Relaxed structures from a DFT study of O on C's site in C (Fd-3m)

They can include metastable forms, forms that only their symmetry keeps from distorting, and reference structures, such as a clean host or a free molecule. Many lattices were held, and may come from another functional. Learned potentials proposed many of the starting structures, and made any amorphous part.

A supercell with the defect (215 C and 1 O atoms, charge +1, net moment 1 μB), relaxed in HSE06:
216
Lattice="0 0 10.6793 0 -10.6793 0 10.6793 0 0" pbc="T T T"
C 0.442 -10.241 0.443
C 4.005 -10.238 0.443
C 7.563 -10.233 0.444
C 2.217 -8.473 0.437
C 5.779 -8.451 0.44
C 9.338 -8.458 0.443
C 0.427 -6.683 0.437
C 4 -6.734 0.386
C 7.562 -6.673 0.446
C 2.166 -4.901 0.386
C 9.341 -4.895 0.443
C 0.449 -3.121 0.44
C 7.567 -3.112 0.448
C 2.226 -1.338 0.446
C 5.788 -1.333 0.448
C 9.346 -1.337 0.444
C 5.782 -4.891 0.46
C 4.008 -3.118 0.46
O 2.96 -5.94 1.179
C 3.112 -9.351 1.331
C 10.226 -9.352 1.332
C 6.67 -9.34 1.336
C 1.306 -7.593 1.323
C 4.879 -7.555 1.342
C 8.451 -7.565 1.334
C 6.674 -5.781 1.338
C 10.228 -5.788 1.331
C 1.345 -4.021 1.342
C 8.456 -4.003 1.336
C 3.118 -2.225 1.338
C 6.689 -2.21 1.339
C 10.239 -2.229 1.337
C 1.335 -0.449 1.334
C 4.896 -0.444 1.336
C 8.457 -0.443 1.336
C 4.92 -3.979 1.358
C 2.224 -10.238 2.224
C 5.785 -10.231 2.225
C 9.343 -10.236 2.224
C 0.429 -8.47 2.223
C 4.001 -8.457 2.22
C 7.562 -8.451 2.225
C 2.166 -6.733 2.219
C 5.782 -6.66 2.228
C 9.341 -6.676 2.224
C 0.443 -4.899 2.22
C 7.569 -4.891 2.228
C 2.24 -3.118 2.228
C 5.815 -3.085 2.233
C 9.348 -3.115 2.225
C 0.449 -1.338 2.225
C 4.009 -1.331 2.228
C 7.574 -1.326 2.227
C 4.178 -4.723 2.397
C 1.332 -9.348 3.112
C 4.895 -9.341 3.115
C 8.454 -9.343 3.115
C 3.122 -7.555 3.099
C 6.672 -7.56 3.115
C 10.231 -7.567 3.112
C 1.345 -5.777 3.099
C 4.92 -5.761 3.14
C 8.456 -5.783 3.116
C 3.138 -3.979 3.14
C 6.69 -3.995 3.124
C 10.238 -4.004 3.115
C 1.34 -2.227 3.115
C 4.904 -2.209 3.124
C 8.461 -2.221 3.117
C 3.116 -0.444 3.116
C 6.679 -0.438 3.117
C 10.236 -0.446 3.115
C 0.445 -10.236 4.005
C 4.006 -10.231 4.004
C 7.566 -10.231 4.006
C 2.221 -8.451 3.998
C 5.785 -8.45 4.004
C 9.343 -8.455 4.004
C 0.449 -6.679 3.998
C 4.008 -6.659 4.001
C 7.567 -6.671 4.007
C 2.24 -4.891 4.001
C 5.815 -4.886 4.035
C 9.348 -4.894 4.004
C 0.45 -3.115 4.004
C 4.013 -3.085 4.034
C 7.575 -3.109 4.011
C 2.228 -1.333 4.007
C 5.791 -1.325 4.01
C 9.349 -1.333 4.006
C 3.116 -9.34 4.89
C 6.675 -9.341 4.895
C 10.234 -9.345 4.893
C 1.336 -7.564 4.891
C 4.895 -7.56 4.892
C 8.455 -7.564 4.894
C 3.118 -5.781 4.894
C 6.689 -5.78 4.909
C 10.239 -5.783 4.89
C 1.34 -4.004 4.892
C 4.904 -3.995 4.91
C 8.461 -4.002 4.899
C 3.119 -2.21 4.909
C 6.68 -2.22 4.899
C 10.238 -2.224 4.895
C 1.336 -0.445 4.894
C 4.897 -0.438 4.899
C 8.457 -0.443 4.896
C 2.225 -10.233 5.782
C 5.786 -10.231 5.786
C 9.345 -10.234 5.784
C 0.445 -8.456 5.781
C 4.005 -8.451 5.781
C 7.565 -8.453 5.784
C 2.226 -6.673 5.781
C 5.788 -6.671 5.786
C 9.346 -6.675 5.782
C 0.449 -4.894 5.781
C 4.009 -4.891 5.788
C 7.574 -4.893 5.793
C 2.228 -3.112 5.786
C 5.791 -3.109 5.794
C 9.349 -3.113 5.786
C 0.447 -1.335 5.784
C 4.007 -1.326 5.793
C 7.568 -1.332 5.787
C 1.334 -9.346 6.67
C 4.895 -9.343 6.673
C 8.454 -9.344 6.674
C 3.114 -7.565 6.671
C 6.674 -7.564 6.675
C 10.233 -7.566 6.67
C 1.335 -5.785 6.671
C 4.896 -5.783 6.676
C 8.457 -5.783 6.677
C 3.116 -4.003 6.676
C 6.679 -4.002 6.681
C 10.236 -4.005 6.673
C 1.336 -2.225 6.675
C 4.897 -2.221 6.681
C 8.457 -2.224 6.676
C 3.116 -0.443 6.677
C 6.676 -0.443 6.676
C 10.235 -0.446 6.674
C 0.444 -10.237 7.562
C 4.005 -10.236 7.563
C 7.565 -10.234 7.565
C 2.223 -8.458 7.558
C 5.785 -8.455 7.563
C 9.343 -8.456 7.562
C 0.442 -6.677 7.558
C 4.005 -6.676 7.561
C 7.563 -6.675 7.566
C 2.224 -4.895 7.561
C 5.785 -4.894 7.568
C 9.343 -4.895 7.563
C 0.445 -3.115 7.563
C 4.006 -3.115 7.568
C 7.566 -3.113 7.568
C 2.225 -1.337 7.566
C 5.787 -1.333 7.568
C 9.345 -1.335 7.565
C 3.112 -9.352 8.446
C 1.329 -7.571 8.444
C 3.112 -5.788 8.448
C 10.226 -5.788 8.446
C 6.673 -9.345 8.454
C 10.231 -9.348 8.451
C 4.892 -7.568 8.451
C 8.451 -7.566 8.453
C 6.67 -5.783 8.459
C 1.332 -4.008 8.451
C 4.895 -4.005 8.457
C 8.454 -4.005 8.456
C 3.116 -2.229 8.459
C 6.675 -2.224 8.458
C 10.234 -2.226 8.454
C 1.334 -0.449 8.453
C 4.895 -0.446 8.456
C 8.454 -0.446 8.454
C 2.223 -10.241 9.34
C 5.785 -10.236 9.344
C 9.343 -10.237 9.343
C 0.44 -8.46 9.339
C 4.003 -8.471 9.328
C 7.561 -8.456 9.343
C 2.217 -6.683 9.326
C 5.779 -6.679 9.347
C 9.338 -6.677 9.34
C 0.429 -4.896 9.328
C 4.001 -4.899 9.342
C 7.562 -4.894 9.347
C 2.221 -3.121 9.348
C 5.785 -3.115 9.348
C 9.343 -3.115 9.344
C 0.445 -1.338 9.343
C 4.005 -1.338 9.347
C 7.565 -1.335 9.346
C 1.329 -9.354 10.228
C 4.892 -9.348 10.231
C 8.451 -9.346 10.233
C 3.103 -7.594 10.205
C 6.671 -7.564 10.235
C 10.225 -7.571 10.228
C 1.306 -5.796 10.205
C 4.879 -5.777 10.244
C 8.451 -5.785 10.234
C 3.122 -4.021 10.244
C 6.672 -4.004 10.239
C 10.231 -4.008 10.231
C 1.336 -2.228 10.235
C 4.895 -2.228 10.239
C 8.455 -2.225 10.235
C 3.114 -0.449 10.234
C 6.674 -0.445 10.235
C 10.233 -0.449 10.233
